Relaxed surfaces of HfTiNb2 (F-43m)

Miller indices refer to the conventional cell with roughly a = 6.6 Å. A slab's termination, or an adsorbate's site, needn't be the most stable one. Unless it was free, the lattice is the bulk crystal's, which may come from another functional.

A (110) slab (7 Hf, 14 Nb and 7 Ti atoms), relaxed in PBEsol:
28
Lattice="4.679 0 0 0 6.6171 0 0 0 29.0371" pbc="T T F"
Hf 0 0.019 7.413
Ti 2.34 1.725 7.58
Nb 0 3.313 7.697
Nb 2.34 4.943 7.701
Ti 0 4.995 9.736
Nb 2.34 0.006 9.794
Nb 0 1.633 9.795
Hf 2.34 3.307 9.916
Ti 2.34 1.595 12.205
Nb 0 3.293 12.187
Nb 2.34 4.999 12.216
Hf 0 6.609 12.167
Nb 0 1.66 14.519
Hf 2.34 3.296 14.519
Ti 0 4.916 14.519
Nb 2.34 6.585 14.519
Ti 2.34 1.595 16.832
Nb 2.34 4.999 16.821
Nb 0 3.293 16.85
Hf 0 6.609 16.87
Hf 2.34 3.307 19.121
Nb 2.34 0.006 19.243
Nb 0 1.633 19.242
Ti 0 4.995 19.301
Nb 0 3.313 21.34
Nb 2.34 4.943 21.336
Ti 2.34 1.725 21.457
Hf 0 0.019 21.624

A (100) slab (5 Hf, 10 Nb and 5 Ti atoms), relaxed in PBEsol with the first 8 atoms held:
20
Lattice="4.679 0 0 0 4.679 0 0 0 29.8885" pbc="T T F"
Hf 0 0 12.463
Nb 2.34 2.34 12.463
Nb 2.34 0 14.117
Ti 0 2.34 14.117
Nb 0 0 15.771
Hf 2.34 2.34 15.771
Ti 2.34 0 17.426
Nb 0 2.34 17.426
Ti 0 2.34 7.627
Nb 2.34 0 7.697
Nb 0 0 9.122
Hf 2.34 2.34 9.168
Ti 2.34 0 10.72
Nb 0 2.34 10.793
Hf 0 0 19.124
Nb 2.34 2.34 19.111
Nb 2.34 0 20.777
Ti 0 2.34 20.759
Nb 0 0 22.181
Hf 2.34 2.34 22.379

A (210) slab (14 Hf, 28 Nb and 14 Ti atoms), relaxed in PBEsol:
56
Lattice="6.6171 0 0 0 14.7964 0 0 0 25.3574" pbc="T T F"
Ti 5.023 2.241 7.784
Nb 1.597 2.162 7.884
Hf 6.6 14.717 8.173
Nb 3.331 0.115 8.41
Hf 3.303 7.493 8.382
Nb 0.035 7.333 8.57
Ti 1.594 5.18 8.978
Ti 4.841 12.595 9.009
Nb 4.976 5.278 9.095
Nb 1.743 12.638 9.102
Hf 6.614 10.301 9.443
Nb 6.611 2.94 9.776
Hf 3.3 2.99 9.831
Nb 3.333 10.415 9.766
Ti 1.645 0.701 10.397
Nb 4.959 0.724 10.434
Nb 1.654 8.131 10.467
Ti 5.005 8.106 10.469
Nb 3.3 5.949 11.141
Nb 0 13.288 11.101
Hf 3.312 13.29 11.232
Hf 0.021 5.961 11.279
Ti 1.592 11.058 11.738
Nb 5.032 11.044 11.791
Nb 1.613 3.725 11.978
Ti 4.993 3.748 11.958
Nb 3.294 1.48 12.679
Hf 6.59 1.48 12.679
Nb 0.022 8.878 12.679
Hf 3.319 8.878 12.679
Nb 1.613 14.03 13.38
Ti 4.993 14.007 13.399
Ti 1.592 6.698 13.62
Nb 5.032 6.712 13.566
Hf 3.312 4.466 14.126
Hf 0.021 11.795 14.079
Nb 3.3 11.806 14.216
Nb 0 4.467 14.257
Nb 4.959 2.235 14.923
Nb 1.654 9.625 14.891
Ti 5.005 9.65 14.888
Ti 1.645 2.258 14.96
Hf 3.3 14.766 15.527
Nb 6.611 0.019 15.582
Nb 3.333 7.341 15.591
Hf 6.614 7.454 15.915
Nb 1.743 5.118 16.255
Ti 4.841 5.16 16.349
Nb 4.976 12.477 16.262
Ti 1.594 12.576 16.38
Nb 0.035 10.423 16.788
Nb 3.331 2.845 16.948
Hf 3.303 10.262 16.976
Hf 6.6 3.039 17.185
Nb 1.597 0.798 17.474
Ti 5.023 0.718 17.573

A (310) slab (10 Hf, 20 Nb and 10 Ti atoms), relaxed in PBEsol:
40
Lattice="6.6171 0 0 0 10.4626 0 0 0 24.4163" pbc="T T F"
Hf 0.01 0.222 7.615
Ti 1.666 5.426 7.705
Nb 3.334 0.022 7.832
Nb 4.92 5.36 7.821
Hf 3.27 3.112 8.351
Ti 4.956 8.436 8.517
Nb 0.027 3.317 8.574
Nb 1.625 8.535 8.6
Ti 1.702 1.058 9.635
Nb 4.955 1.087 9.592
Nb 3.297 6.301 9.592
Hf 6.605 6.341 9.693
Nb 1.67 4.201 10.525
Ti 4.906 4.194 10.488
Nb 0.012 9.452 10.571
Hf 3.341 9.474 10.662
Nb 3.323 2.131 11.657
Hf 6.598 2.197 11.662
Ti 1.78 7.331 11.673
Nb 4.866 7.298 11.716
Nb 1.558 0.026 12.7
Ti 5.089 10.455 12.743
Hf 3.289 5.127 12.754
Nb 0.015 5.193 12.759
Hf 0.033 8.313 13.754
Nb 3.32 8.335 13.846
Ti 1.598 3.13 13.928
Nb 4.979 3.123 13.891
Hf 3.297 0.982 14.723
Nb 6.606 1.023 14.824
Nb 1.646 6.237 14.824
Ti 5.011 6.266 14.782
Nb 3.335 4.007 15.843
Nb 4.933 9.252 15.816
Ti 1.647 9.351 15.9
Hf 6.579 4.212 16.065
Nb 1.611 1.964 16.595
Nb 0.026 7.302 16.584
Ti 4.975 1.898 16.712
Hf 3.318 7.102 16.802
